Relaxed structures from a DFT study of these cases:
- the reaction O-H* + Ru(PhEt)(Et-chd) → O-Ru(Et-chd)(PhEt·H)* (Ru(PhEt)(Et-chd) = (1-ethyl-1,4-cyclohexadiene)(ethylbenzene)ruthenium) on amorphous SiO2 with 4.1 OH per nm²
- the reaction Ru(PhEt)(Et-chd) → Ru(PhEt)* + Et-chd (with further changes of bonds; Ru(PhEt)(Et-chd) = (1-ethyl-1,4-cyclohexadiene)(ethylbenzene)ruthenium) on amorphous SiO2 with 4.1 OH per nm²
- (1-ethyl-1,4-cyclohexadiene)(ethylbenzene)ruthenium adsorbed on amorphous SiO2 with 4.1 OH per nm²
- the reaction O-H* + Ru(PhEt)(Et-chd) → O-Ru(PhEt)(Et-chd·H)* (Ru(PhEt)(Et-chd) = (1-ethyl-1,4-cyclohexadiene)(ethylbenzene)ruthenium) on amorphous SiO2 with 4.1 OH per nm²

They can include metastable forms and reference structures, such as a clean host or a free molecule. Learned potentials proposed many of the starting structures, and made any amorphous part.

A slab (C16H34O60RuSi29), relaxed in r2SCAN+rVV10 with the first 34 atoms held:
140
Lattice="12.0481 0 0 -0.1842 12.0409 0 0 0 32.5" pbc="T T F"
H 6.495 8.504 6
H 1.397 2.37 6.221
H 5.891 4.253 6.189
H 11.44 11.547 6.236
O 0.269 11.59 6.618
O 0.771 2.226 6.933
O 8.161 3.645 7.092
H 10.634 4.226 7.212
Si 6.606 3.958 7.436
Si 6.571 8.685 7.449
Si 0.771 0.764 7.654
O 7.192 10.182 7.744
H 2.94 4.14 7.884
Si 9.444 3.98 8.027
O 5.941 2.668 8.148
O 7.549 7.546 8.092
O 5.076 8.57 8.086
O 2.237 0.405 8.21
O 6.488 5.182 8.481
O 9.145 0.083 8.704
O 11.695 0.874 8.784
O 9.067 5.368 8.81
O 3.884 10.753 8.875
O 9.703 2.679 8.951
Si 7.654 6.183 8.968
Si 7.948 10.878 9
Si 3.326 0.06 9.346
Si 10.2 1.178 9.301
Si 4.285 9.267 9.312
O 8.806 9.659 9.647
O 2.968 8.441 9.835
O 6.863 11.426 10.101
O 5.329 9.28 10.562
O 2.308 11.819 10.685
Si 2.998 4.285 9.33
O 2.959 5.879 9.482
O 4.47 1.167 9.663
Si 5.363 2.521 9.669
O 4.375 3.751 9.985
O 1.793 3.547 10.131
O 7.32 6.419 10.535
Si 2.832 7.025 10.58
O 6.529 2.638 10.805
O 10.356 1.095 10.903
Si 9.197 9.474 11.217
O 1.391 6.831 11.305
O 10.683 9.997 11.509
O 11.732 3.268 11.583
O 4.13 7.022 11.569
Si 1.301 3.303 11.658
O 8.999 7.96 11.712
Si 7.111 11.492 11.704
O 9.049 3.175 11.797
Si 10.454 2.347 11.936
Si 4.96 8.391 11.903
O 7.963 0.866 12.017
Si 7.607 2.438 12.007
Si 7.655 7.081 11.964
Si 2.014 0.281 12.14
O 8.181 10.364 12.105
O 1.955 1.913 12.222
O 0.343 11.778 12.384
O 6.404 7.994 12.489
O 1.725 4.588 12.585
O 5.871 11.329 12.733
Si 1.188 6.121 12.758
O 3.961 9.251 12.834
Si 11.433 10.567 12.821
O 7.937 6.047 13.167
O 2.778 11.627 13.265
O 10.725 1.796 13.424
O 11.74 6.109 13.402
O 0.246 9.304 13.354
O 7.11 2.749 13.515
O 1.981 7.164 13.737
Si 3.375 10.272 13.939
O 10.394 11.21 13.908
Si 1.183 8.45 14.37
Si 5.958 11.282 14.382
Si 10.287 0.678 14.512
H 8.035 10.47 14.605
Si 8.249 6.462 14.722
O 9.711 7.196 14.728
O 8.708 0.9 14.769
H 0.619 2.746 14.81
H 2.917 1.721 14.87
Si 7.373 1.845 14.865
Si 11.202 6.615 14.874
O 2.29 9.506 14.881
O 7.133 10.274 14.884
O 4.581 10.656 14.927
O 6.197 0.734 14.968
H 1.526 4.243 15.05
H 7.046 8.341 15.127
O 7.125 7.405 15.366
O 0.161 7.778 15.438
C 1.339 3.237 15.467
C 2.604 2.424 15.634
O 8.365 5.11 15.621
O 11.012 0.874 15.928
O 11.067 5.392 15.932
H 9.27 4.965 15.952
H 11.964 0.974 16.098
H 7.567 3.694 16.051
O 7.317 2.755 16.174
H 11.817 4.867 16.249
H 4.552 2.569 16.596
C 3.522 2.91 16.592
H 3.112 5.086 16.694
H 0.78 10.922 16.767
H 3.279 11.118 16.756
C 0.869 3.239 16.913
H 11.862 3.136 17.16
C 3.138 4.178 17.323
H 5.424 0.47 17.532
C 1.287 11.495 17.533
C 2.706 11.58 17.546
Ru 2.11 1.626 17.592
C 1.794 3.737 17.88
H 3.833 4.372 18.144
H 5.19 10.141 18.341
H 0.312 6.03 18.423
C 5.092 0.244 18.55
C 0.74 0.086 18.561
H 11.705 0.061 18.552
C 3.592 0.214 18.576
H 2.002 6.316 18.841
C 5.513 10.953 18.996
H 6.603 10.996 18.964
C 1.096 5.786 19.145
H 5.451 1.058 19.185
C 1.338 4.276 19.206
H 0.419 3.766 19.514
C 1.42 0.827 19.551
C 2.844 0.889 19.567
H 2.093 4.062 19.971
H 5.21 10.704 20.015
H 0.79 6.178 20.116
H 0.852 1.363 20.301
H 3.355 1.446 20.343

A slab (C16H34O60RuSi29), relaxed in r2SCAN+rVV10 with the first 34 atoms held:
140
Lattice="12.0481 0 0 -0.1842 12.0409 0 0 0 32.5" pbc="T T F"
H 6.495 8.504 6
H 1.397 2.37 6.221
H 5.891 4.253 6.189
H 11.44 11.547 6.236
O 0.269 11.59 6.618
O 0.771 2.226 6.933
O 8.161 3.645 7.092
H 10.634 4.226 7.212
Si 6.606 3.958 7.436
Si 6.571 8.685 7.449
Si 0.771 0.764 7.654
O 7.192 10.182 7.744
H 2.94 4.14 7.884
Si 9.444 3.98 8.027
O 5.941 2.668 8.148
O 7.549 7.546 8.092
O 5.076 8.57 8.086
O 2.237 0.405 8.21
O 6.488 5.182 8.481
O 9.145 0.083 8.704
O 11.695 0.874 8.784
O 9.067 5.368 8.81
O 3.884 10.753 8.875
O 9.703 2.679 8.951
Si 7.654 6.183 8.968
Si 7.948 10.878 9
Si 3.326 0.06 9.346
Si 10.2 1.178 9.301
Si 4.285 9.267 9.312
O 8.806 9.659 9.647
O 2.968 8.441 9.835
O 6.863 11.426 10.101
O 5.329 9.28 10.562
O 2.308 11.819 10.685
Si 3.017 4.303 9.328
O 3.023 5.898 9.468
O 4.473 1.163 9.662
Si 5.368 2.514 9.672
O 4.38 3.742 9.991
O 1.794 3.617 10.143
O 7.32 6.422 10.535
Si 2.849 7.025 10.581
O 6.527 2.622 10.819
O 10.354 1.098 10.903
Si 9.203 9.467 11.209
O 1.406 6.786 11.289
O 10.695 9.99 11.461
O 11.722 3.289 11.551
O 4.128 7.039 11.593
Si 1.289 3.329 11.655
O 9.004 7.956 11.716
Si 7.117 11.487 11.704
O 9.045 3.177 11.789
Si 10.457 2.36 11.924
Si 4.963 8.409 11.916
O 7.971 0.859 12.037
Si 7.612 2.431 12.017
Si 7.656 7.081 11.967
Si 2.01 0.296 12.134
O 8.186 10.355 12.097
O 1.951 1.932 12.187
O 0.331 11.808 12.362
O 6.408 7.997 12.495
O 1.689 4.579 12.646
O 5.88 11.319 12.732
Si 1.18 6.132 12.764
Si 11.431 10.581 12.772
O 3.976 9.279 12.851
O 7.939 6.038 13.163
O 0.271 9.337 13.298
O 2.777 11.656 13.263
O 10.75 1.824 13.412
O 11.724 6.146 13.391
O 7.141 2.747 13.535
O 1.962 7.201 13.719
O 10.338 11.199 13.817
Si 3.381 10.309 13.951
H 2.926 2.665 14.298
Si 1.184 8.502 14.346
Si 5.981 11.261 14.381
Si 10.345 0.659 14.466
H 8.033 10.369 14.519
Si 8.257 6.426 14.722
O 9.702 7.185 14.744
O 8.798 0.953 14.826
Si 7.428 1.842 14.883
H 0.673 3.548 14.938
Si 11.212 6.666 14.868
O 2.291 9.539 14.877
O 7.142 10.226 14.86
O 4.584 10.698 14.94
O 6.28 0.708 14.965
H 7.016 8.266 15.164
C 2.567 2.566 15.312
H 3.766 6.637 15.283
O 7.117 7.33 15.393
O 0.134 7.864 15.404
O 8.425 5.054 15.588
C 1.314 3.083 15.678
H 5.247 4.685 15.692
O 11.3 0.654 15.757
H 11.794 1.432 16.039
H 4.385 1.63 16.03
H 9.301 4.954 15.991
O 11.213 5.449 15.952
H 7.567 3.68 16.09
O 7.31 2.743 16.197
C 3.394 1.971 16.301
H 0.017 5.213 16.347
C 3.969 6.441 16.335
C 4.656 5.105 16.501
H 4.541 7.296 16.732
H 1.757 6.601 16.784
C 0.905 3.008 17.049
Ru 2.892 3.974 17.044
C 2.691 6.136 17.089
H -0.05 3.416 17.361
H 3.655 11.209 17.444
C 2.944 1.774 17.64
C 4.792 4.62 17.82
C 1.698 2.309 18.007
H 5.495 3.823 18.041
H 4.845 1.246 18.428
C 2.811 5.644 18.417
C 3.393 11.537 18.452
C 3.793 1.004 18.607
H 2.347 11.274 18.627
C 4.232 5.484 18.928
H 0.724 5.715 18.874
H 1.346 2.213 19.027
H 4.772 6.433 19.09
H 4.008 10.981 19.161
C 1.684 5.778 19.401
H 1.704 7.947 19.477
H 3.558 1.317 19.627
H 4.229 4.94 19.876
H 1.709 4.944 20.111
C 1.762 7.102 20.166
H 2.705 7.18 20.712
H 0.948 7.193 20.888

A slab (C16H34O60RuSi29), relaxed in r2SCAN+rVV10 with the first 34 atoms held:
140
Lattice="12.0481 0 0 -0.1842 12.0409 0 0 0 32.5" pbc="T T F"
H 6.495 8.504 6
H 1.397 2.37 6.221
H 5.891 4.253 6.189
H 11.44 11.547 6.236
O 0.269 11.59 6.618
O 0.771 2.226 6.933
O 8.161 3.645 7.092
H 10.634 4.226 7.212
Si 6.606 3.958 7.436
Si 6.571 8.685 7.449
Si 0.771 0.764 7.654
O 7.192 10.182 7.744
H 2.94 4.14 7.884
Si 9.444 3.98 8.027
O 5.941 2.668 8.148
O 7.549 7.546 8.092
O 5.076 8.57 8.086
O 2.237 0.405 8.21
O 6.488 5.182 8.481
O 9.145 0.083 8.704
O 11.695 0.874 8.784
O 9.067 5.368 8.81
O 3.884 10.753 8.875
O 9.703 2.679 8.951
Si 7.654 6.183 8.968
Si 7.948 10.878 9
Si 3.326 0.06 9.346
Si 10.2 1.178 9.301
Si 4.285 9.267 9.312
O 8.806 9.659 9.647
O 2.968 8.441 9.835
O 6.863 11.426 10.101
O 5.329 9.28 10.562
O 2.308 11.819 10.685
Si 3.015 4.288 9.327
O 3.001 5.883 9.465
O 4.471 1.164 9.66
Si 5.366 2.514 9.67
O 4.384 3.746 9.989
O 1.803 3.565 10.129
O 7.319 6.415 10.536
Si 2.845 7.021 10.568
O 6.53 2.619 10.809
O 10.354 1.097 10.903
Si 9.195 9.468 11.215
O 1.391 6.804 11.262
O 11.727 3.283 11.548
O 10.683 9.983 11.505
Si 1.297 3.305 11.647
O 4.127 7.028 11.576
O 8.998 7.955 11.712
Si 7.107 11.49 11.706
O 9.04 3.181 11.777
Si 10.451 2.366 11.914
Si 4.96 8.397 11.909
O 7.969 0.86 12.038
Si 7.608 2.433 12.01
Si 7.655 7.076 11.967
Si 2.006 0.274 12.142
O 8.174 10.355 12.101
O 1.934 1.909 12.212
O 0.336 11.762 12.387
O 6.403 7.987 12.491
O 1.709 4.58 12.596
Si 1.177 6.123 12.722
O 5.866 11.331 12.732
Si 11.414 10.562 12.824
O 3.974 9.257 12.85
O 7.946 6.044 13.17
O 2.766 11.621 13.269
O 10.729 1.833 13.406
O 11.731 6.115 13.357
O 0.199 9.3 13.401
O 7.123 2.759 13.518
O 1.971 7.176 13.692
O 10.337 11.221 13.865
Si 3.372 10.274 13.956
Si 1.172 8.439 14.374
Si 5.954 11.283 14.384
Si 10.31 0.691 14.475
H 8.023 10.428 14.538
H 0.901 2.896 14.664
Si 8.27 6.446 14.726
O 9.739 7.159 14.741
O 8.762 0.979 14.827
Si 7.384 1.864 14.877
Si 11.224 6.557 14.862
O 2.285 9.49 14.88
O 7.131 10.264 14.866
O 4.571 10.683 14.942
O 6.236 0.731 14.966
H 7.053 8.317 15.139
H 1.908 5.135 15.258
C 1.656 2.982 15.437
O 7.148 7.384 15.381
O 0.193 7.703 15.445
O 8.391 5.091 15.623
O 11.275 0.742 15.762
C 2.207 4.23 15.771
O 11.112 5.268 15.837
H 1.652 0.867 15.925
H 9.31 4.92 15.902
H 7.575 3.717 16.047
C 2.089 1.831 16.147
H 11.493 1.574 16.206
O 7.289 2.787 16.177
H 11.851 4.819 16.311
C 3.15 4.325 16.823
C 3.134 1.919 17.103
H 3.525 5.3 17.114
C 3.677 3.162 17.464
H 3.472 1.015 17.593
Ru 1.4 3.3 17.677
H 10.754 2.143 17.861
H 5.702 3.5 17.931
H 10.368 4.601 18.117
H 0.313 0.216 18.237
C 11.455 2.755 18.424
C 4.773 3.316 18.48
H 0.456 5.85 18.527
C 11.04 4.149 18.846
C 0.351 4.813 18.829
H 5.32 1.25 18.869
H 4.574 4.223 19.06
C 0.568 0.627 19.219
C 0.412 2.122 19.202
H 1.615 0.37 19.411
C 4.967 2.13 19.411
C 1.344 4.189 19.623
H 10.534 4.188 19.824
H 4.036 1.869 19.918
H 2.24 4.73 19.911
H 10.679 0.197 20.101
H 5.714 2.363 20.17
H 11.68 10.944 20.313
C 11.548 12.027 20.292
C 0.938 2.938 20.371
H 1.812 2.448 20.805
H 0.211 3.099 21.184
H 11.976 0.373 21.284

A slab (C16H34O60RuSi29), relaxed in r2SCAN+rVV10 with the first 34 atoms held:
140
Lattice="12.0481 0 0 -0.1842 12.0409 0 0 0 32.5" pbc="T T F"
H 6.495 8.504 6
H 1.397 2.37 6.221
H 5.891 4.253 6.189
H 11.44 11.547 6.236
O 0.269 11.59 6.618
O 0.771 2.226 6.933
O 8.161 3.645 7.092
H 10.634 4.226 7.212
Si 6.606 3.958 7.436
Si 6.571 8.685 7.449
Si 0.771 0.764 7.654
O 7.192 10.182 7.744
H 2.94 4.14 7.884
Si 9.444 3.98 8.027
O 5.941 2.668 8.148
O 7.549 7.546 8.092
O 5.076 8.57 8.086
O 2.237 0.405 8.21
O 6.488 5.182 8.481
O 9.145 0.083 8.704
O 11.695 0.874 8.784
O 9.067 5.368 8.81
O 3.884 10.753 8.875
O 9.703 2.679 8.951
Si 7.654 6.183 8.968
Si 7.948 10.878 9
Si 3.326 0.06 9.346
Si 10.2 1.178 9.301
Si 4.285 9.267 9.312
O 8.806 9.659 9.647
O 2.968 8.441 9.835
O 6.863 11.426 10.101
O 5.329 9.28 10.562
O 2.308 11.819 10.685
Si 3.024 4.3 9.33
O 3.037 5.897 9.451
O 4.472 1.162 9.66
Si 5.366 2.512 9.666
O 4.392 3.747 9.991
O 1.817 3.606 10.161
O 7.311 6.425 10.53
Si 2.852 7.017 10.569
O 6.537 2.607 10.799
O 10.347 1.098 10.903
Si 9.194 9.465 11.215
O 1.406 6.772 11.259
O 11.737 3.28 11.533
O 10.673 10.008 11.499
O 4.133 7.03 11.581
Si 1.305 3.325 11.676
O 8.998 7.953 11.712
Si 7.106 11.484 11.703
O 9.045 3.177 11.774
Si 10.463 2.371 11.91
Si 4.961 8.401 11.912
Si 7.616 2.426 11.995
Si 7.652 7.074 11.964
Si 2.006 0.292 12.138
O 7.968 0.851 12.054
O 8.169 10.348 12.106
O 1.96 1.925 12.216
O 0.322 11.812 12.362
O 6.406 7.992 12.497
O 1.684 4.584 12.652
Si 1.163 6.133 12.74
O 5.859 11.314 12.718
Si 11.414 10.602 12.805
O 3.975 9.262 12.855
O 7.925 6.013 13.142
O 11.699 6.185 13.322
O 2.754 11.625 13.269
O 10.741 1.85 13.404
O 0.228 9.361 13.365
O 7.115 2.754 13.502
O 1.952 7.211 13.682
O 10.342 11.251 13.865
Si 3.361 10.278 13.956
H 5.312 4.966 14.323
Si 1.154 8.47 14.358
H 7.976 10.297 14.364
Si 5.955 11.253 14.366
Si 10.326 0.727 14.476
H 4.718 2.547 14.641
Si 8.267 6.371 14.711
O 9.683 7.184 14.713
Si 7.385 1.851 14.849
Si 11.186 6.603 14.838
O 7.14 10.245 14.844
O 6.251 0.709 14.935
O 8.784 1.028 14.864
O 2.28 9.499 14.888
O 4.566 10.686 14.94
C 4.492 4.677 14.971
C 4.18 3.321 15.169
H 7.021 8.199 15.181
O 7.1 7.257 15.388
O 0.132 7.782 15.408
O 8.564 5.034 15.55
H 4.022 6.7 15.57
C 3.753 5.657 15.671
O 11.3 0.928 15.751
H 7.953 4.293 15.768
O 11.263 5.342 15.836
H 10.394 4.926 15.967
O 7.295 2.83 16.124
C 3.134 2.958 16.055
H 2.931 1.909 16.237
H 11.21 0.335 16.498
H 6.395 3.122 16.473
C 2.622 5.293 16.461
C 2.299 3.938 16.665
H 0.318 3.246 16.857
H 2.042 6.068 16.945
Ru 4.48 4.278 17.235
C 1.153 3.481 17.524
H 5.156 7.515 17.537
H 6.904 5.759 17.567
H 1.446 2.532 17.987
C 6.246 5.163 18.19
H 0.297 5.372 18.15
H 7.596 3.476 18.359
C 4.75 7.197 18.502
H 3.665 7.341 18.463
H 5.577 1.989 18.571
C 0.7 4.462 18.593
C 5.501 3.06 18.733
C 5.071 5.745 18.721
C 6.747 3.91 18.881
H 11.96 4.019 19.204
C 4.317 3.631 19.264
H 1.528 4.733 19.251
H 3.456 3.009 19.488
H 5.092 9.121 19.459
H 6.423 7.971 19.648
C 5.336 8.069 19.615
H 7.05 4.074 19.928
C 4.448 5.003 19.891
H 3.465 5.424 20.117
H 4.945 7.776 20.593
H 5.04 5.033 20.822

A slab (C16H34O60RuSi29), relaxed in r2SCAN+rVV10 with the first 34 atoms held:
140
Lattice="12.0481 0 0 -0.1842 12.0409 0 0 0 32.5" pbc="T T F"
H 6.495 8.504 6
H 1.397 2.37 6.221
H 5.891 4.253 6.189
H 11.44 11.547 6.236
O 0.269 11.59 6.618
O 0.771 2.226 6.933
O 8.161 3.645 7.092
H 10.634 4.226 7.212
Si 6.606 3.958 7.436
Si 6.571 8.685 7.449
Si 0.771 0.764 7.654
O 7.192 10.182 7.744
H 2.94 4.14 7.884
Si 9.444 3.98 8.027
O 5.941 2.668 8.148
O 7.549 7.546 8.092
O 5.076 8.57 8.086
O 2.237 0.405 8.21
O 6.488 5.182 8.481
O 9.145 0.083 8.704
O 11.695 0.874 8.784
O 9.067 5.368 8.81
O 3.884 10.753 8.875
O 9.703 2.679 8.951
Si 7.654 6.183 8.968
Si 7.948 10.878 9
Si 3.326 0.06 9.346
Si 10.2 1.178 9.301
Si 4.285 9.267 9.312
O 8.806 9.659 9.647
O 2.968 8.441 9.835
O 6.863 11.426 10.101
O 5.329 9.28 10.562
O 2.308 11.819 10.685
Si 3.01 4.293 9.333
O 3.007 5.889 9.467
O 4.472 1.164 9.662
Si 5.365 2.516 9.668
O 4.38 3.745 9.989
O 1.804 3.59 10.164
O 7.317 6.417 10.536
Si 2.852 7.022 10.577
O 6.538 2.634 10.796
O 10.358 1.093 10.902
Si 9.201 9.467 11.211
O 1.416 6.792 11.296
O 10.698 9.969 11.475
O 11.736 3.265 11.582
O 4.137 7.033 11.581
Si 1.303 3.31 11.683
O 8.998 7.955 11.711
Si 7.115 11.492 11.705
O 9.057 3.176 11.792
Si 10.46 2.345 11.934
Si 4.963 8.406 11.913
O 7.973 0.867 12.012
Si 7.616 2.438 11.995
Si 7.651 7.082 11.964
Si 2.013 0.282 12.141
O 8.191 10.365 12.101
O 1.961 1.915 12.229
O 0.337 11.779 12.359
O 6.409 8.005 12.491
O 1.703 4.573 12.652
O 5.88 11.34 12.741
Si 1.19 6.121 12.761
Si 11.449 10.548 12.781
O 3.975 9.267 12.853
O 7.924 6.049 13.172
O 11.722 6.164 13.349
O 0.279 9.302 13.32
O 2.765 11.628 13.273
O 10.727 1.783 13.419
O 7.115 2.755 13.5
O 1.986 7.163 13.738
O 10.377 11.169 13.847
Si 3.376 10.285 13.961
Si 1.193 8.456 14.364
Si 5.955 11.299 14.394
Si 10.285 0.623 14.456
H 8.017 10.431 14.549
Si 8.243 6.487 14.719
O 9.702 7.222 14.704
O 8.724 0.894 14.755
Si 7.396 1.851 14.846
Si 11.195 6.642 14.831
O 2.296 9.502 14.892
O 7.126 10.277 14.883
O 4.573 10.694 14.945
O 6.216 0.753 14.972
H 2.97 2.755 15.072
H 7.027 8.359 15.135
O 7.112 7.42 15.363
O 0.151 7.792 15.419
H 3.621 5.137 15.524
O 8.38 5.151 15.641
O 11.158 0.66 15.816
O 11.096 5.373 15.84
C 2.49 3.318 15.862
H 9.293 5.002 15.946
H 7.635 3.727 16.001
O 7.428 2.778 16.142
C 2.838 4.662 16.103
H 11.871 5.068 16.338
H 10.963 1.357 16.447
H 1.229 1.668 16.5
C 1.475 2.71 16.662
H 10.17 2.988 17.025
C 2.235 5.366 17.173
H 2.557 6.375 17.399
H 5.897 1.921 17.749
C 0.799 3.426 17.688
Ru 3.005 3.476 18.048
C 1.205 4.763 17.964
H 3.725 0.763 18.143
C 10.354 3.159 18.091
H 5.681 4.365 18.081
H 10.177 4.222 18.266
H 11.904 1.68 18.451
C 11.775 2.765 18.512
H 9.604 2.597 18.648
C 3.978 1.662 18.695
C 5.391 2.199 18.67
C 5.077 3.679 18.668
H 0.728 5.324 18.76
H 4.48 6.238 19.202
H 6.02 1.869 19.516
H 11.919 3.03 19.562
C 3.134 2.147 19.724
C 4.237 4.176 19.694
H 2.223 1.617 19.987
C 4.221 5.63 20.074
H 3.21 5.922 20.38
C 3.737 3.142 20.69
H 6.219 5.67 20.923
C 5.198 5.922 21.215
H 2.962 3.58 21.325
H 4.516 2.728 21.354
H 5.174 6.976 21.496
H 4.95 5.334 22.101

A slab (C16H34O60RuSi29), relaxed in r2SCAN+rVV10 with the first 34 atoms held:
140
Lattice="12.0481 0 0 -0.1842 12.0409 0 0 0 32.5" pbc="T T F"
H 6.495 8.504 6
H 1.397 2.37 6.221
H 5.891 4.253 6.189
H 11.44 11.547 6.236
O 0.269 11.59 6.618
O 0.771 2.226 6.933
O 8.161 3.645 7.092
H 10.634 4.226 7.212
Si 6.606 3.958 7.436
Si 6.571 8.685 7.449
Si 0.771 0.764 7.654
O 7.192 10.182 7.744
H 2.94 4.14 7.884
Si 9.444 3.98 8.027
O 5.941 2.668 8.148
O 7.549 7.546 8.092
O 5.076 8.57 8.086
O 2.237 0.405 8.21
O 6.488 5.182 8.481
O 9.145 0.083 8.704
O 11.695 0.874 8.784
O 9.067 5.368 8.81
O 3.884 10.753 8.875
O 9.703 2.679 8.951
Si 7.654 6.183 8.968
Si 7.948 10.878 9
Si 3.326 0.06 9.346
Si 10.2 1.178 9.301
Si 4.285 9.267 9.312
O 8.806 9.659 9.647
O 2.968 8.441 9.835
O 6.863 11.426 10.101
O 5.329 9.28 10.562
O 2.308 11.819 10.685
Si 3.009 4.294 9.33
O 3.002 5.891 9.457
O 4.47 1.166 9.661
Si 5.362 2.519 9.666
O 4.38 3.75 9.986
O 1.805 3.59 10.16
O 7.327 6.419 10.538
Si 2.85 7.019 10.571
O 6.532 2.638 10.794
O 10.354 1.096 10.901
Si 9.199 9.479 11.217
O 1.41 6.784 11.286
O 10.685 9.999 11.513
O 11.734 3.274 11.564
O 4.137 7.024 11.572
Si 1.302 3.307 11.676
O 9.003 7.965 11.716
Si 7.111 11.496 11.703
O 9.047 3.186 11.772
Si 10.452 2.36 11.918
Si 4.964 8.396 11.908
O 7.959 0.874 12.017
Si 7.609 2.446 11.993
Si 7.661 7.084 11.967
Si 2.016 0.279 12.144
O 8.184 10.371 12.104
O 1.955 1.912 12.224
O 0.344 11.776 12.384
O 6.409 7.994 12.491
O 1.706 4.567 12.651
O 5.868 11.328 12.727
Si 1.192 6.116 12.753
O 3.968 9.252 12.846
Si 11.431 10.572 12.827
O 7.953 6.058 13.176
O 2.774 11.621 13.269
O 10.715 1.816 13.405
O 11.734 6.128 13.371
O 0.231 9.307 13.378
O 7.107 2.775 13.496
O 1.979 7.172 13.72
O 10.393 11.224 13.909
Si 3.376 10.272 13.953
Si 1.182 8.448 14.376
Si 5.949 11.297 14.377
Si 10.276 0.699 14.488
O 8.7 0.926 14.749
Si 8.258 6.467 14.732
H 8.035 10.521 14.659
Si 7.363 1.865 14.842
O 9.73 7.176 14.766
O 6.189 0.756 14.943
Si 11.22 6.593 14.861
O 2.292 9.497 14.888
O 7.127 10.297 14.893
O 4.579 10.67 14.935
H 7.059 8.354 15.13
O 7.138 7.418 15.371
O 0.177 7.744 15.443
H 2.813 2.062 15.454
O 8.36 5.116 15.637
H 1.098 2.399 15.734
O 11.011 0.95 15.885
H 9.263 4.934 15.946
O 11.126 5.314 15.868
H 7.565 3.717 16.032
H 11.896 0.635 16.116
H 11.884 4.755 16.058
C 2.026 2.022 16.21
O 7.311 2.778 16.15
H 2.064 11.803 16.188
C 1.945 0.616 16.787
H 11.314 10.478 16.794
H 5.345 11.516 17.269
H 3.132 3.613 17.373
C 2.456 2.768 17.455
H 6.079 1.845 17.85
C 11.288 10.599 17.88
C 1.195 0.403 17.987
H 11.69 2.005 17.977
H 1.366 10.346 18.114
H 10.497 11.315 18.115
C 4.964 11.962 18.176
H 11.013 9.633 18.308
C 0.596 11.061 18.422
Ru 3.187 1.046 18.499
C 5.453 1.249 18.5
C 0.499 1.633 18.56
C 1.689 2.567 18.635
H 3.799 10.218 18.721
C 4.08 11.224 19.005
H 1.775 3.264 19.464
H 0.564 11.036 19.517
H 0.132 1.406 19.564
C 4.871 1.824 19.665
H 5.052 2.87 19.885
C 3.604 11.767 20.231
C 4.09 1.056 20.58
H 2.968 11.164 20.867
H 1.504 1.218 21.584
H 3.511 2.775 21.664
C 3.593 1.7 21.846
C 2.265 1.167 22.365
H 4.365 1.586 22.616
H 2.342 0.13 22.695
H 1.924 1.755 23.218

A slab (H12O60Si29), relaxed in r2SCAN+rVV10 with the first 34 atoms held:
101
Lattice="12.0481 0 0 -0.1842 12.0409 0 0 0 32.5" pbc="T T F"
H 6.495 8.504 6
H 1.397 2.37 6.221
H 5.891 4.253 6.189
H 11.44 11.547 6.236
O 0.269 11.59 6.618
O 0.771 2.226 6.933
O 8.161 3.645 7.092
H 10.634 4.226 7.212
Si 6.606 3.958 7.436
Si 6.571 8.685 7.449
Si 0.771 0.764 7.654
O 7.192 10.182 7.744
H 2.94 4.14 7.884
Si 9.444 3.98 8.027
O 5.941 2.668 8.148
O 7.549 7.546 8.092
O 5.076 8.57 8.086
O 2.237 0.405 8.21
O 6.488 5.182 8.481
O 9.145 0.083 8.704
O 11.695 0.874 8.784
O 9.067 5.368 8.81
O 3.884 10.753 8.875
O 9.703 2.679 8.951
Si 7.654 6.183 8.968
Si 7.948 10.878 9
Si 3.326 0.06 9.346
Si 10.2 1.178 9.301
Si 4.285 9.267 9.312
O 8.806 9.659 9.647
O 2.968 8.441 9.835
O 6.863 11.426 10.101
O 5.329 9.28 10.562
O 2.308 11.819 10.685
Si 3.011 4.297 9.331
O 3.008 5.892 9.46
O 4.473 1.164 9.662
Si 5.362 2.517 9.668
O 4.383 3.749 9.988
O 1.806 3.592 10.157
O 7.314 6.427 10.53
Si 2.849 7.02 10.576
O 6.525 2.623 10.813
O 10.338 1.09 10.904
Si 9.201 9.467 11.212
O 1.411 6.788 11.287
O 10.687 9.996 11.484
O 11.732 3.263 11.554
O 4.14 7.026 11.573
Si 1.301 3.314 11.675
O 8.999 7.958 11.713
Si 7.107 11.482 11.702
O 9.043 3.174 11.777
Si 10.455 2.356 11.919
Si 4.963 8.397 11.911
Si 7.61 2.437 12.004
Si 7.656 7.077 11.964
Si 2.011 0.286 12.14
O 7.944 0.858 12.063
O 8.189 10.364 12.105
O 1.959 1.918 12.219
O 0.328 11.799 12.363
O 6.41 7.997 12.496
O 1.689 4.575 12.645
O 5.862 11.293 12.717
Si 1.171 6.123 12.757
O 3.967 9.253 12.848
Si 11.44 10.569 12.791
O 7.939 6.019 13.139
O 11.71 6.171 13.346
O 0.267 9.324 13.323
O 2.76 11.62 13.268
O 10.712 1.816 13.41
O 7.141 2.762 13.53
O 1.972 7.172 13.723
O 10.375 11.2 13.872
Si 3.36 10.269 13.954
Si 1.171 8.451 14.359
H 7.971 10.259 14.358
Si 5.954 11.226 14.363
Si 10.331 0.673 14.476
Si 8.276 6.368 14.71
O 9.695 7.169 14.724
Si 7.395 1.806 14.826
O 7.137 10.219 14.843
O 6.25 0.684 14.937
O 8.78 0.961 14.856
Si 11.2 6.6 14.863
O 2.276 9.502 14.887
O 4.567 10.667 14.938
H 6.993 8.168 15.193
O 7.112 7.233 15.407
O 0.128 7.802 15.409
O 8.568 5.015 15.535
O 11.265 0.871 15.779
H 7.905 4.348 15.781
O 11.308 5.36 15.883
H 10.471 4.888 16
O 7.254 2.813 16.098
H 11.548 0.096 16.266
H 7.192 2.436 16.978
